Relaxed structures: Fm-3m TiN(100) on Ia-3d Gd3Ga5O12(110)

12 cells of TiN(100) on 1 of Gd3Ga5O12(110), with [05-1] along [1-1-1]; the film is strained by +2.9% and −3.0% in the plane and +0.2% along its normal. The learned potential PET-MAD placed the film on the substrate, for up to three pairs of terminations. DFT then relaxed up to 6 Å on each side of the interface, with the rest of the substrate held and the rest of the film rigid, and the same atoms of each slab alone.

The interface (50 Ga, 30 Gd, 72 N, 120 O and 72 Ti atoms), relaxed in r2SCAN+rVV10:
344
Lattice="10.6699 0 0 -3.5566 10.0597 0 0 0 48" pbc="T T F"
O 2.558 2.527 6.84
Ga 4.101 2.231 7.543
Gd 6.317 5.036 7.535
O 5.384 1.04 7.641
O -0.431 5.063 7.837
O 2.324 5.173 7.91
O 9.82 1.316 8.103
Gd 0.987 3.292 8.128
O 2.633 8.533 8.188
Gd 0.984 6.769 8.371
Ga 8.159 1.786 8.452
O 7.632 3.525 8.459
O 4.854 3.746 8.468
O 4.887 6.441 8.504
Ga 4.285 8.15 8.514
O 7.589 6.216 8.598
O 0.237 8.874 9.075
O 1.493 1.213 9.191
Ga 1.756 10.021 9.2
Ga 3.515 4.997 9.327
Ga -1.655 5.09 9.279
Ga -0.006 0.18 9.466
O 5.544 8.968 9.503
O 7.108 1.03 9.704
O 2.283 3.663 10.099
O -0.556 3.704 10.165
O -0.488 6.433 10.152
O 2.34 6.364 10.226
O 4.425 1.456 10.364
Ga 2.607 1.884 10.446
Gd 6.222 3.088 10.447
Gd 6.348 6.922 10.403
Ga -0.853 8.244 10.372
O -2.669 8.691 10.364
O 4.835 4.967 10.828
O 7.639 5.021 10.88
O 2.268 9.328 11.114
O 10.116 0.771 11.198
Ga 9.744 2.553 11.535
Gd 0.887 5.028 11.51
Ga 2.666 7.582 11.55
Gd 7.974 0 11.604
O 7.961 2.329 11.936
O 4.483 7.755 11.886
O -0.488 8.732 12.142
O 2.253 1.328 12.173
Gd 4.437 0.616 12.564
O 5.445 2.856 12.604
Ga 4.441 4.418 12.561
Ga 8.013 5.634 12.575
O 7.011 7.202 12.598
Gd -2.647 9.424 12.613
O 0.122 3.26 12.861
O 1.656 6.8 12.861
O 2.649 4.153 12.954
O -0.871 5.906 12.954
O 6.644 0.593 13.446
O 5.804 9.467 13.446
Ga 1.778 2.515 13.681
Ga 7.113 2.515 13.681
Ga 0 7.545 13.681
Ga 5.335 7.545 13.681
O 7.582 4.437 13.916
O 4.866 5.622 13.916
O 0.908 0.876 14.408
O 0.871 9.183 14.408
O 3.435 1.77 14.501
O -1.656 8.29 14.501
O 8.769 2.177 14.737
O 3.679 7.883 14.737
Ga 9.781 0.629 14.77
Gd -0.889 4.401 14.77
Gd 2.668 5.659 14.77
Ga 2.667 9.431 14.77
O 1.309 3.68 15.228
O 0.469 6.38 15.228
O 6.243 2.705 15.463
O 6.206 7.355 15.463
Gd 2.667 0 15.859
Ga 4.446 2.515 15.859
Gd 6.224 5.03 15.859
Ga -2.667 7.545 15.859
O 4.026 4.272 16.255
O 8.423 5.787 16.255
O 9.415 0.054 16.49
O 3.033 10.006 16.49
Gd 8.002 1.886 16.948
Ga 0.889 3.144 16.948
Ga 0.889 6.916 16.948
Gd 4.446 8.174 16.948
O -0.908 3.581 16.982
O 2.686 6.479 16.982
O 4.08 1.313 17.217
O -2.302 8.747 17.217
O 1.255 1.367 17.31
O 0.524 8.693 17.31
O 7.236 3.947 17.802
O 5.213 6.113 17.802
Ga 0 0 18.037
Ga 5.335 0 18.037
Ga -1.778 5.03 18.037
Ga 3.557 5.03 18.037
O 1.901 3.947 18.272
O -0.122 6.113 18.272
O 6.59 1.367 18.764
O 5.859 8.693 18.764
O 9.415 1.313 18.857
O 3.033 8.747 18.857
Gd 2.668 1.886 19.126
Ga 6.224 3.144 19.126
O 4.427 3.581 19.093
O 8.021 6.479 19.093
Ga 6.224 6.916 19.126
Gd -0.889 8.174 19.126
O 4.08 0.054 19.584
O -2.302 10.006 19.584
O -1.309 4.272 19.82
O 3.088 5.787 19.82
Gd 8.002 0 20.215
Ga -0.889 2.515 20.215
Gd 0.889 5.03 20.215
Ga 2.668 7.545 20.215
O 0.908 2.705 20.61
O 0.871 7.355 20.61
O 6.644 3.68 20.846
O 5.804 6.38 20.846
Ga 4.446 0.629 21.304
O 3.435 2.177 21.337
Gd 4.446 4.401 21.304
Gd 8.002 5.659 21.304
O -1.656 7.883 21.337
Ga -2.667 9.431 21.304
O 8.769 1.77 21.573
O 3.679 8.29 21.573
O 6.243 0.876 21.666
O 6.206 9.183 21.666
O 2.247 4.437 22.158
O -0.469 5.622 22.158
Ga 1.778 2.515 22.393
Ga 7.113 2.515 22.393
Ga 0 7.545 22.393
Ga 5.335 7.545 22.393
O 1.309 0.593 22.628
O 0.469 9.467 22.628
O 7.984 4.153 23.12
O 4.464 5.906 23.12
O 5.457 3.26 23.213
O 6.991 6.8 23.213
Ga -0.87 4.365 23.45
O 1.675 7.216 23.421
Gd 9.78 0.626 23.533
O 0.128 2.813 23.488
Ga 2.674 5.658 23.52
Gd 2.679 9.426 23.459
O 7.589 1.383 23.888
O 4.841 8.657 23.985
O 2.654 2.343 24.16
O -0.875 7.765 24.152
Ga 4.439 2.512 24.529
Ga -2.662 7.561 24.545
Gd 2.602 0.017 24.574
Gd 6.27 4.993 24.591
O 4.785 0.726 24.891
O -3.122 9.284 25
O -0.407 5.018 25.088
O 2.387 5.216 25.323
Ga 7.968 2.087 25.555
Gd 0.84 6.968 25.64
Gd 1.038 3.236 25.712
Ga 4.492 8.04 25.68
O 9.636 1.322 25.781
O 2.695 8.517 25.807
O 4.915 3.654 25.883
O 7.644 6.371 25.903
O 7.767 3.826 26.005
O 4.891 6.306 26.155
O 0.064 9.086 26.53
O 1.523 1.103 26.573
O 6.714 1.181 26.556
Ga 1.702 9.943 26.577
Ga -1.567 5.107 26.679
Ga 7.121 10.01 26.845
Ga 3.628 5.023 26.939
O 5.471 8.795 27.067
O -0.6 6.634 27.164
O 2.746 3.381 27.261
O -0.331 3.796 27.438
Gd 6.54 6.742 27.762
Gd 5.473 2.706 27.88
O -2.718 8.667 27.957
Ga 2.485 1.705 28.06
Ga -0.833 8.237 28.088
Gd 7.795 0.233 28.244
O 2.631 6.162 28.174
O 5.481 0.267 28.476
O 5.109 4.808 28.459
O 8.299 5.358 28.5
O 9.855 1.039 28.562
O 7.531 2.555 28.635
Ga 9.371 2.861 28.579
Ti 2.499 6.169 29.944
Ti -1.782 5.376 30.225
Ti 5.412 0.189 30.452
N 5.196 2.373 30.468
N 9.395 3.248 30.503
N 2.815 4.109 30.537
Ti 4.858 4.579 30.481
N 0.444 5.731 30.517
N 7.572 0.597 30.593
Ti 9.794 0.944 30.648
N 1.062 1.505 30.622
Ti 3.1 1.891 30.639
Ti 7.239 2.752 30.639
N 4.571 6.577 30.587
Ti 0.128 7.792 30.617
N 2.209 8.181 30.566
N 6.354 8.996 30.602
Ti -2.206 9.409 30.634
N -0.129 9.921 30.649
Ti 0.815 3.751 30.698
N 6.951 4.891 30.705
N -1.986 7.327 30.67
Ti 4.26 8.538 30.825
Ti 6.66 6.991 30.878
N 5.484 0.251 32.651
Ti 7.538 0.683 32.689
N 9.643 1.105 32.693
Ti 1.053 1.514 32.702
N 3.122 1.95 32.687
Ti 5.193 2.375 32.657
N 7.267 2.756 32.685
Ti 9.346 3.21 32.686
N 0.76 3.626 32.665
Ti 2.833 4.096 32.686
N 4.894 4.442 32.66
Ti 6.977 4.814 32.74
N -1.623 5.274 32.702
Ti 0.47 5.728 32.697
N 2.502 6.124 32.739
N 0.139 7.802 32.68
Ti 2.181 8.168 32.728
N 4.289 8.618 32.744
N -2.2 9.459 32.67
Ti -0.121 9.888 32.712
Ti 4.513 6.474 32.767
N 6.658 6.954 32.771
Ti -1.876 7.328 32.751
Ti 6.392 9.107 32.764
Ti 5.485 0.266 34.805
N 7.56 0.673 34.824
Ti 9.64 1.089 34.776
N 1.044 1.513 34.83
Ti 3.119 1.935 34.777
N 5.19 2.345 34.815
Ti 7.267 2.763 34.758
N 9.34 3.186 34.81
Ti 0.75 3.617 34.76
N 2.821 4.031 34.822
Ti 4.88 4.433 34.795
N 6.969 4.856 34.844
Ti -1.629 5.274 34.84
N 0.446 5.704 34.825
N 4.583 6.53 34.849
Ti 6.67 6.956 34.815
N -1.922 7.376 34.844
Ti 0.147 7.792 34.788
N 2.22 8.212 34.834
Ti 4.293 8.633 34.797
Ti -2.222 9.482 34.797
N -0.144 9.894 34.83
Ti 2.522 6.112 34.853
N 6.376 9.056 34.855
N 5.486 0.252 36.908
Ti 7.559 0.672 36.936
N 9.636 1.09 36.908
Ti 1.039 1.51 36.936
N 3.115 1.928 36.908
Ti 5.188 2.349 36.936
N 7.265 2.767 36.908
Ti 9.338 3.187 36.936
N 0.744 3.605 36.908
Ti 2.817 4.025 36.936
N 4.894 4.444 36.908
Ti 6.966 4.864 36.936
N -1.627 5.282 36.908
Ti 0.446 5.702 36.936
N 2.523 6.12 36.908
Ti 4.595 6.54 36.936
N 6.672 6.958 36.908
Ti -1.925 7.379 36.936
N 0.151 7.797 36.908
Ti 2.224 8.217 36.936
N 4.301 8.635 36.908
Ti 6.374 9.055 36.936
N -2.22 9.473 36.908
Ti -0.147 9.893 36.936
Ti 5.485 0.251 39.017
N 7.561 0.67 39.036
Ti 9.634 1.089 39.017
N 1.04 1.508 39.036
Ti 3.114 1.928 39.017
N 5.19 2.346 39.036
Ti 7.263 2.766 39.017
N 9.339 3.185 39.036
Ti 0.742 3.604 39.017
N 2.819 4.023 39.036
Ti 4.892 4.443 39.017
N 6.968 4.861 39.036
Ti -1.629 5.281 39.017
N 0.448 5.7 39.036
Ti 2.521 6.119 39.017
N 4.597 6.538 39.036
Ti 6.67 6.958 39.017
N -1.923 7.376 39.036
Ti 0.15 7.796 39.017
N 2.226 8.215 39.036
Ti 4.299 8.634 39.017
N 6.375 9.053 39.036
Ti -2.221 9.473 39.017
N -0.145 9.891 39.036
Ti 7.561 0.67 41.016
Ti 1.04 1.508 41.016
Ti 5.19 2.346 41.016
Ti 9.339 3.185 41.016
Ti 2.819 4.023 41.016
Ti 6.968 4.861 41.016
Ti 0.448 5.7 41.016
Ti 4.597 6.538 41.016
Ti -1.924 7.376 41.016
Ti 2.226 8.214 41.016
Ti 6.375 9.053 41.016
Ti -0.145 9.891 41.016
N 5.487 0.253 41.196
N 9.636 1.091 41.196
N 3.116 1.93 41.196
N 7.265 2.768 41.196
N 0.744 3.606 41.196
N 4.894 4.445 41.196
N -1.627 5.283 41.196
N 2.523 6.121 41.196
N 6.672 6.96 41.196
N 0.152 7.798 41.196
N 4.301 8.636 41.196
N -2.22 9.475 41.196

The strained slab of Fm-3m TiN(100) alone (72 N and 72 Ti atoms), relaxed in r2SCAN+rVV10:
144
Lattice="10.6699 0 0 -3.5566 10.0597 0 0 0 24" pbc="T T F"
N 7.583 0.665 6.689
N 1.062 1.504 6.689
N 5.211 2.342 6.689
N 9.361 3.18 6.689
N 2.84 4.019 6.689
N 6.99 4.857 6.689
N 0.469 5.695 6.689
N 4.619 6.534 6.689
N -1.902 7.372 6.689
N 2.248 8.21 6.689
N 6.397 9.049 6.689
N -0.123 9.887 6.689
Ti 5.508 0.246 6.859
Ti 9.658 1.085 6.859
Ti 3.137 1.923 6.859
Ti 7.287 2.761 6.859
Ti 0.766 3.6 6.859
Ti 4.915 4.437 6.859
Ti -1.605 5.276 6.859
Ti 2.544 6.115 6.859
Ti 6.693 6.953 6.859
Ti 0.173 7.791 6.859
Ti 4.322 8.63 6.859
Ti -2.198 9.468 6.859
N 5.508 0.246 8.83
N 9.658 1.085 8.83
N 3.137 1.923 8.83
N 7.286 2.761 8.83
N 0.766 3.6 8.83
N 4.915 4.438 8.83
N -1.605 5.276 8.83
N 2.544 6.115 8.83
N 6.693 6.953 8.83
N 0.173 7.791 8.83
N 4.323 8.63 8.83
N -2.198 9.468 8.83
Ti 7.583 0.666 8.868
Ti 1.062 1.504 8.868
Ti 5.212 2.342 8.868
Ti 9.361 3.181 8.868
Ti 2.841 4.019 8.868
Ti 6.99 4.857 8.868
Ti 0.47 5.696 8.868
Ti 4.619 6.534 8.869
Ti -1.901 7.372 8.868
Ti 2.248 8.211 8.868
Ti 6.397 9.049 8.868
Ti -0.123 9.887 8.868
Ti 5.508 0.247 10.917
Ti 9.658 1.085 10.917
Ti 3.137 1.923 10.917
Ti 7.287 2.761 10.917
Ti 0.766 3.6 10.917
Ti 4.916 4.438 10.917
Ti -1.605 5.276 10.917
Ti 2.545 6.115 10.917
Ti 6.694 6.953 10.917
Ti 0.174 7.791 10.917
Ti 4.323 8.629 10.917
Ti -2.198 9.468 10.917
N 7.583 0.665 10.977
N 1.063 1.504 10.977
N 5.212 2.342 10.977
N 9.361 3.18 10.977
N 2.841 4.019 10.977
N 6.99 4.857 10.977
N 0.47 5.695 10.977
N 4.619 6.534 10.977
N -1.901 7.372 10.977
N 2.248 8.211 10.977
N 6.398 9.049 10.977
N -0.123 9.887 10.977
N 5.51 0.246 13.044
N 9.659 1.085 13.044
N 3.139 1.923 13.044
N 7.288 2.761 13.044
N 0.767 3.599 13.044
N 4.917 4.438 13.044
N -1.604 5.276 13.044
N 2.546 6.114 13.044
N 6.695 6.953 13.044
N 0.175 7.791 13.044
N 4.324 8.629 13.044
N -2.196 9.468 13.044
Ti 7.582 0.666 13.072
Ti 1.062 1.505 13.072
Ti 5.211 2.343 13.072
Ti 9.361 3.181 13.072
Ti 2.84 4.02 13.072
Ti 6.99 4.858 13.072
Ti 0.469 5.696 13.072
Ti 4.619 6.535 13.072
Ti -1.902 7.373 13.072
Ti 2.247 8.211 13.072
Ti 6.397 9.05 13.072
Ti -0.124 9.888 13.072
Ti 5.508 0.245 15.153
N 7.584 0.664 15.172
Ti 9.657 1.084 15.153
N 1.064 1.503 15.172
Ti 3.137 1.922 15.153
N 5.213 2.341 15.172
Ti 7.286 2.76 15.153
N 9.362 3.179 15.172
Ti 0.766 3.599 15.153
N 2.842 4.018 15.172
Ti 4.915 4.437 15.153
N 6.991 4.856 15.172
Ti -1.605 5.275 15.153
N 0.471 5.694 15.172
Ti 2.544 6.114 15.153
N 4.62 6.532 15.172
Ti 6.693 6.952 15.153
N -1.9 7.371 15.172
Ti 0.173 7.79 15.153
N 2.249 8.209 15.172
Ti 4.322 8.629 15.153
N 6.399 9.047 15.172
Ti -2.198 9.467 15.153
N -0.122 9.886 15.172
Ti 7.584 0.664 17.152
Ti 1.063 1.502 17.152
Ti 5.213 2.341 17.152
Ti 9.362 3.179 17.152
Ti 2.842 4.017 17.152
Ti 6.991 4.856 17.152
Ti 0.471 5.694 17.152
Ti 4.62 6.532 17.152
Ti -1.9 7.371 17.152
Ti 2.249 8.209 17.152
Ti 6.398 9.047 17.152
Ti -0.122 9.886 17.152
N 5.51 0.248 17.332
N 9.659 1.086 17.332
N 3.139 1.924 17.332
N 7.288 2.763 17.332
N 0.768 3.601 17.332
N 4.917 4.439 17.332
N -1.603 5.277 17.332
N 2.546 6.116 17.332
N 6.695 6.954 17.332
N 0.175 7.792 17.332
N 4.324 8.631 17.332
N -2.196 9.469 17.332
